Relaxed structures: amorphous In79Mg21 oxide

A learned potential made each cell by melting and quenching, and DFT then relaxed it at 0 K.

A cell of the glass, with its volume free (In34Mg9O60), relaxed in r2SCAN+rVV10:
103
Lattice="10.9924 0 0 0 10.9924 0 0 0 10.9924" pbc="T T T"
O 7.424 2.965 0.013
O 4.124 6.009 0.126
O 6.456 0.114 0.287
O 10.692 6.565 0.262
In 4.043 8.117 0.417
O 1.915 3.988 0.518
In 8.354 1.053 0.761
O 7.237 5.7 0.866
O 4.814 3.422 1.076
In 1.681 10.922 1.184
O 0.278 1.52 1.345
O 10.007 4.017 1.429
In 7.268 9.343 1.541
O 3.271 1.275 1.55
In 7.954 3.939 1.822
In 5.469 1.456 1.897
O 5.588 8.069 1.909
O 0.339 9.373 1.851
O 3.057 9.355 1.877
In 3.54 4.926 2.028
O 1.936 6.299 2.015
Mg -0.001 5.682 2.133
O 8.807 10.676 2.277
O 7.469 2.054 2.482
In 10.685 2.641 3.007
In 6.764 6.509 3.036
O 6.109 10.691 2.988
In 1.572 8.086 3.118
O 10.536 7.179 3.331
O 7.938 8.229 3.302
In 4.524 9.433 3.448
O 4.964 5.551 3.505
In 9.897 9.27 3.536
In 2.853 1.676 3.584
O 2.835 3.8 3.707
O 8.057 4.892 3.695
O 0.061 4.558 3.828
Mg 7.886 0.675 3.875
O 4.904 2.08 3.871
O 0.931 1.36 4.096
O 3.22 8.009 4.369
O 9.333 2.132 4.517
O 3.373 10.882 4.602
In 4.736 3.883 4.907
In 9.68 5.933 4.861
O 0.622 9.219 4.85
In 1.645 4.741 5.15
O 8.75 10.337 5.153
Mg 7.93 3.34 5.253
O 6.705 6.699 5.349
O 6.932 1.391 5.511
In 4.611 7.007 5.461
In 7.522 8.657 5.473
O 5.467 9.145 5.478
In 5.002 0.649 5.704
In 10.893 1.604 5.881
Mg 2.193 9.966 5.883
O 3.468 5.297 6.032
O 9.221 7.606 6.092
O 6.33 4.063 6.191
O 0.446 6.104 6.228
O 4.092 2.443 6.542
O 9.048 4.562 6.502
O 1.062 3.275 6.559
In 0.144 8.185 6.775
In 7.895 0.338 6.986
O 1.26 0.409 7.041
In 7.299 5.742 7.192
O 2.102 8.627 7.336
O 9.521 1.496 7.513
O 4.38 10.737 7.496
O 5.026 6.959 7.601
In 10.892 4.625 7.73
Mg 5.209 8.944 7.678
O 7.164 9.535 7.725
Mg 5.558 3.13 7.786
In 2.605 1.916 7.887
In 3.495 5.654 8.128
O 6.691 1.533 8.401
O 10.288 9.268 8.594
O 1.554 5.496 8.749
O 8.234 6.834 8.689
In 10.938 0.382 8.822
O 6.875 4.389 8.794
Mg 8.427 8.713 8.946
O 0.971 2.282 9.135
In 8.307 2.805 9.079
O 4.203 3.932 9.095
Mg 2.534 9.337 9.089
In 5.315 0.217 9.436
O 9.815 4.299 9.521
O 3.584 1.277 9.67
O 4.52 9.205 9.67
O 9.538 1.361 10.148
O 1.174 10.387 10.223
In 8.824 6.101 10.477
O 2.063 7.964 10.456
In 5.735 4.592 10.557
In 0.091 3.005 10.843
In 1.757 5.954 10.764
In 10.891 8.682 10.844
Mg 3.291 2.701 10.911
O 8.641 8.6 10.948

A cell of the glass, with its volume free (In34Mg9O60), relaxed in r2SCAN+rVV10:
103
Lattice="11.0557 0 0 0 11.0557 0 0 0 11.0557" pbc="T T T"
In 4.991 4.658 0.02
Mg 7.968 5.684 0.282
O 4.48 0.519 0.482
O 0.887 4.201 0.478
In 7.464 2.588 0.644
O 6.463 8.701 0.691
In 10.46 7.897 0.921
O 3.424 3.426 0.997
In 9.658 0.044 1.146
Mg 10.508 3.131 1.233
O 4.017 6.097 1.216
In 6.241 10.773 1.152
Mg 4.511 8.031 1.299
In 1.963 5.691 1.445
O 6.909 4.422 1.523
Mg 1.911 10 1.672
O 8.673 6.861 1.798
O 9.099 1.978 1.96
O 10.988 9.652 2.085
In 4.068 1.898 2.233
O 6.247 1.63 2.294
O 2.391 0.663 2.382
O 0.275 6.744 2.461
O 2.931 8.567 2.519
In 7.254 8.248 2.646
O 8.324 10.254 2.646
O 5.699 10.047 3.045
O 10.592 3.948 3.138
O 5.405 7.482 3.232
Mg 6.83 3.485 3.319
In 4.574 5.644 3.366
O 2.458 5.563 3.523
In 9.468 5.962 3.549
O 4.929 3.6 3.614
In 9.616 2.289 3.99
In 1.632 7.533 3.957
Mg 4.242 9.125 4.042
In 9.916 9.643 4.045
O 10.759 0.595 4.146
In 7.028 0.154 4.179
O 2.519 2.662 4.207
In 1.783 0.727 4.382
O 8.5 7.942 4.374
In 1.159 4.203 4.543
O 7.804 4.916 4.462
O 7.583 2.113 4.644
O 0.012 5.919 5.029
O 0.562 8.987 4.971
O 3.376 10.64 5.065
O 3.08 8.03 5.434
In 4.1 3.447 5.553
O 4.657 5.573 5.562
O 8.735 10.569 5.646
O 6.076 10.045 5.717
O 10.052 2.588 6.062
In 6.692 5.585 6.209
Mg 10.28 0.594 6.396
O 2.12 3.893 6.443
In 7.653 8.806 6.364
O 1.18 0.508 6.535
In 8.065 3.013 6.546
In 1.846 9.491 6.541
Mg 4.241 7.193 6.689
O 6.008 3.564 6.772
In 10.08 5.969 6.788
In 4.577 10.975 6.754
O 3.898 1.899 6.989
O 9.376 7.863 7.025
O 6.18 7.401 7.165
O 8.408 4.953 7.304
Mg 1.926 2.055 7.494
O 3.45 9.664 7.947
In 2.25 5.018 8.124
O 0.428 6.051 8.269
O 3.303 6.731 8.302
O 9.95 0.409 8.426
O 0.729 9.029 8.39
O 7.958 2.183 8.456
In 5.266 2.608 8.517
O 5.587 0.434 8.631
O 7.637 9.189 8.692
O 0.703 3.328 8.891
In 9.729 8.42 8.934
In 7.708 0.174 8.954
O 2.289 1.089 9.276
In 9.904 2.402 9.285
O 3.577 3.877 9.307
In 2.327 8.06 9.548
In 6.144 7.906 9.576
In 0.569 10.831 9.633
In 3.819 10.67 9.848
In 10.844 5.288 10.074
O 6.378 6.01 10.228
O 9.421 6.81 10.297
O 4.295 8.559 10.344
O 5.974 2.986 10.357
In 2.147 2.728 10.561
O 10.041 9.582 10.649
O 9.26 3.89 10.789
O 1.995 9.822 10.787
O 1.157 6.892 10.899
O 7.851 0.553 11.016
O 10.944 1.433 11.011

A cell of the glass, with its volume free (In34Mg9O60), relaxed in r2SCAN+rVV10:
103
Lattice="10.9066 0 0 0 10.9066 0 0 0 10.9066" pbc="T T T"
O 7.042 5.862 0.04
O 0.238 2.395 0.089
In 1.169 9.151 0.108
O 3.187 2.746 0.22
Mg 4.179 0.906 0.326
O 8.384 2.977 0.289
In 8.837 6.903 0.475
O 2.335 0.084 0.649
In 6.976 9.759 0.593
O 10.565 10.505 0.764
O 5.532 3.713 0.929
O 10.722 7.685 1.127
In 4.36 7.704 1.187
In 1.344 6.071 1.325
In 6.725 2.003 1.352
O 8.168 0.398 1.606
O 2.362 8.054 1.602
In 0.928 1.048 1.929
O 8.081 8.339 1.858
Mg 9.385 3.672 1.981
In 6.52 5.118 2.061
O 4.797 1.389 2.161
In 3.682 3.242 2.233
O 3.091 5.292 2.179
O 8.535 5.481 2.204
O 5.522 9.423 2.219
O 0.178 4.718 2.337
In 9.843 9.33 2.419
O 5.449 6.789 2.754
O 10.267 2.093 2.985
O 7.631 2.88 3.097
O 2.18 2.104 3.297
O 0.613 10.323 3.303
Mg 1.763 8.661 3.428
In 6.813 8.296 3.539
O 5.129 4.113 3.599
In 4.813 10.807 3.579
Mg 9.497 6.175 3.713
In 8.603 1.067 3.83
In 0.708 3.485 4.043
In 3.948 5.792 4.123
O 10.83 7.683 4.098
O 8.557 9.853 4.072
O 3.063 10.025 4.226
O 6.297 0.847 4.635
O 2.676 7.402 4.633
In 6.254 2.891 4.811
O 8.015 7.134 4.802
O 10.253 4.846 4.926
O 2.22 4.734 5.034
In 1.545 0.344 5.066
O 5.739 9.095 5.225
In 0.944 6.393 5.649
In 9.535 8.679 5.592
O 5.109 6.213 5.832
O 8.562 1.159 5.936
O 0.873 2.158 5.907
In 3.775 8.625 5.935
O 7.316 4.06 6.12
O 0.066 10.14 6.221
Mg 7.023 10.644 6.154
O 4.411 2.862 6.35
In 6.71 7.451 6.543
In 9.204 4.79 6.69
O 9.866 6.9 6.803
O 2.967 10.499 6.805
In 2.389 3.729 6.853
O 8.007 9.11 7.016
In 5.589 4.608 7.201
Mg 4.18 1.158 7.293
In 10.06 1.386 7.296
O 1.826 7.599 7.255
O 0.626 5.038 7.458
O 5.835 0.192 7.647
O 4.801 8.069 7.811
In 1.29 9.66 7.885
O 6.997 6.022 8.138
O 3.738 4.94 8.18
O 9.425 3.331 8.259
In 0.014 6.804 8.624
O 0.426 0.506 8.715
O 1.878 3.011 8.665
In 3.146 6.875 8.837
Mg 8.861 9.467 8.763
Mg 6.721 1.35 8.939
In 4.588 9.846 8.927
O 8.564 0.54 8.974
O 6.112 3.315 8.967
O 3.779 0.831 9.226
O 10.714 8.767 9.199
In 0.287 4.031 9.48
O 2.618 8.918 9.486
In 7.837 4.374 9.645
Mg 6.266 7.169 9.68
In 1.876 1.415 9.898
O 9.668 5.54 9.883
In 4.356 4.148 10.111
O 1.464 5.941 10.075
O 7.913 8.426 10.066
O 4.418 6.293 10.433
O 5.322 8.775 10.55
O 6.105 0.656 10.685
In 9.442 1.144 10.747

A cell of the glass, with its volume free (In32Mg9O57), relaxed in r2SCAN+rVV10:
98
Lattice="10.8986 0 0 0 10.8986 0 0 0 10.8986" pbc="T T T"
O 6.776 2.19 0.356
O 6.67 9.658 0.4
O 3.777 10.672 0.451
O 3.306 2.646 0.636
O 8.739 4.27 0.554
O 9.084 0.136 0.703
O 3.081 5.311 0.799
In 9.229 6.307 0.771
In 1.51 3.944 1.135
O 10.345 8.087 1.114
Mg 6.916 3.858 1.404
In 7.067 0.538 1.476
O 10.874 2.494 1.601
O 2.574 7.867 1.668
O 0.806 10.341 1.693
O 0.025 5.445 1.968
In 6.238 8.128 2.017
O 7.568 6.491 2.152
In 2.901 9.905 2.208
Mg 9.764 3.886 2.444
In 9.644 9.626 2.425
In 4.103 2.417 2.582
O 5.306 4.184 2.603
In 0.836 7.293 2.666
In 3.642 5.588 2.787
O 5.742 1.206 2.921
O 7.574 9.724 2.891
In 0.672 1.151 2.987
O 4.827 9.367 2.999
O 2.441 3.855 3.145
O 2.723 0.959 3.186
O 8.023 3.57 3.261
O 5.185 6.749 3.58
In 6.692 5.211 3.846
O 10.051 0.122 4.008
O 10.319 8.161 4.015
O 10.765 2.817 4.118
O 2.313 6.639 4.109
O 2.366 9.466 4.332
In 6.097 10.598 4.347
In 8.894 2.041 4.67
In 4.003 8.172 4.653
In 1.425 3.771 5.143
Mg 9.349 6.783 5.073
In 2.804 0.378 5.306
O 7.371 0.895 5.376
O 10.721 5.442 5.486
O 7.617 5.942 5.504
O 2.921 2.418 5.593
O 5.831 8.903 5.632
In 10.418 9.645 5.725
O 4.764 0.504 6.031
In 1.436 6.747 6.034
O 5.238 4.46 6.17
O 8.564 3.155 6.374
Mg 7.066 7.636 6.445
O 2.443 5.019 6.597
O 8.951 8.086 6.564
O 9.613 0.359 6.747
O 3.308 7.792 6.651
Mg 7.057 4.309 6.792
O 1.468 10.77 6.793
In 4.539 2.534 6.899
O 0.635 8.344 6.959
O 0.556 3.09 7.204
In 4.273 5.995 7.234
Mg 5.295 9.941 7.233
In 9.836 4.475 7.293
In 7.775 1.082 7.427
In 0.226 1.141 7.86
O 5.865 7.205 7.918
Mg 2.239 9.191 7.876
O 6.387 2.577 7.962
O 7.988 5.005 8.4
O 0.115 5.813 8.385
In 10.073 7.656 8.369
In 1.776 4.289 8.524
O 3.86 10.279 8.549
O 6.847 10.281 8.483
O 3.47 2.786 8.754
O 9.113 1.943 9.026
O 3.45 5.554 9.127
O 10.144 9.527 9.238
In 6.619 6.399 9.64
In 7.557 3.328 9.675
O 1.844 8.426 9.663
O 0.974 0.617 9.798
In 3.001 1.159 10.012
O 8.405 7.447 9.985
In 8.279 9.71 9.961
O 0.784 3.481 10.145
In 4.996 9.561 10.097
Mg 4.177 4.081 10.376
O 6.04 4.652 10.54
In 3.018 7.086 10.618
In 10.3 1.803 10.7
Mg 0.59 9.546 10.71
O 5.128 7.577 10.882

A cell of the glass, with its volume free (In34Mg9O60), relaxed in r2SCAN+rVV10:
103
Lattice="11.0088 0 0 0 11.0088 0 0 0 11.0088" pbc="T T T"
In 8.162 3.521 0.144
O 7.571 9.977 0.101
In 4.903 2.927 0.153
O 8.851 1.489 0.258
In 1.515 2.364 0.279
In 9.486 9.2 0.265
In 3.86 10.758 0.344
In 0.216 5.491 0.358
In 1.953 7.983 0.365
O 2.481 5.894 0.529
In 6.173 8.386 0.943
Mg 7.042 0.605 1.113
O 3.361 1.715 1.083
O 10.963 3.503 1.197
Mg 8.509 6.343 1.174
O 2.263 9.774 1.219
O 6.5 2.448 1.379
O 5.422 10.364 1.784
O 10.306 10.182 1.886
In 9.969 1.334 2.004
O 8.074 4.611 2.072
O 5.489 6.682 2.107
O 1.073 1.289 2.196
O 4.246 3.933 2.2
O 10.437 6.244 2.168
O 7.96 8.046 2.232
In 3.549 5.852 2.454
Mg 6.274 3.887 2.647
O 8.078 0.344 2.737
O 2.179 7.448 2.741
In 1.178 10.306 2.962
In 2.658 2.608 3.051
In 10.143 4.371 3.114
In 8.915 9.523 3.486
Mg 0.409 7.192 3.558
O 9.649 2.448 3.827
O 1.24 3.933 3.834
In 4.915 10.484 3.791
In 6.619 7.208 3.884
O 10.889 8.989 4.169
O 2.838 9.916 4.232
O 5.103 8.51 4.324
O 3.788 1.445 4.371
O 6.477 3.143 4.414
In 7.811 1.482 4.456
O 3.385 5.706 4.637
O 9.254 5.483 4.74
In 3.104 7.873 4.67
O 0.777 0.586 4.932
O 8.049 8.239 5.023
O 6.235 0.262 5.228
O 8.971 10.87 5.257
O 6.165 5.824 5.384
O 0.838 6.788 5.426
Mg 5.261 2.042 5.483
Mg 1.549 4.932 5.487
In 7.692 4.485 5.658
In 2.653 0.27 5.83
In 10.465 2.11 5.83
In 10.768 10.041 6.106
In 9.62 7.015 6.158
O 8.32 2.614 6.326
In 4.434 5.765 6.527
In 7.541 9.827 6.489
O 0.107 3.879 6.724
O 3.442 7.673 6.718
O 4.238 10.656 7.124
O 9.403 8.861 7.239
O 2.338 1.644 7.327
O 5.254 2.653 7.292
O 2.556 5.055 7.328
Mg 1.598 7.108 7.301
O 10.624 0.755 7.412
O 8.174 5.674 7.486
O 1.266 9.351 7.489
O 10.777 6.689 7.933
O 6.481 8.67 7.925
O 7.639 0.449 8.227
In 7.099 2.579 8.203
In 1.493 3.268 8.195
In 3.598 9.042 8.348
In 4.061 1.35 8.481
In 9.917 4.894 8.56
O 4.971 5.944 8.555
Mg 1.103 0.067 8.668
In 6.867 6.711 8.806
Mg 10.744 8.468 8.753
O 8.977 3.049 9.015
In 9.566 1.03 9.249
O 2.407 7.544 9.307
In 6.454 10.174 9.378
In 3.102 5.484 9.481
O 2.85 10.809 9.499
O 0.632 1.791 9.589
O 0.91 4.726 9.564
O 10.455 10.181 9.706
O 3.245 3.27 9.797
O 6.443 3.731 9.911
O 5.383 0.914 10.123
O 4.841 9.027 10.326
O 9.257 5.277 10.587
O 7.455 7.269 10.68
O 10.917 7.708 10.795
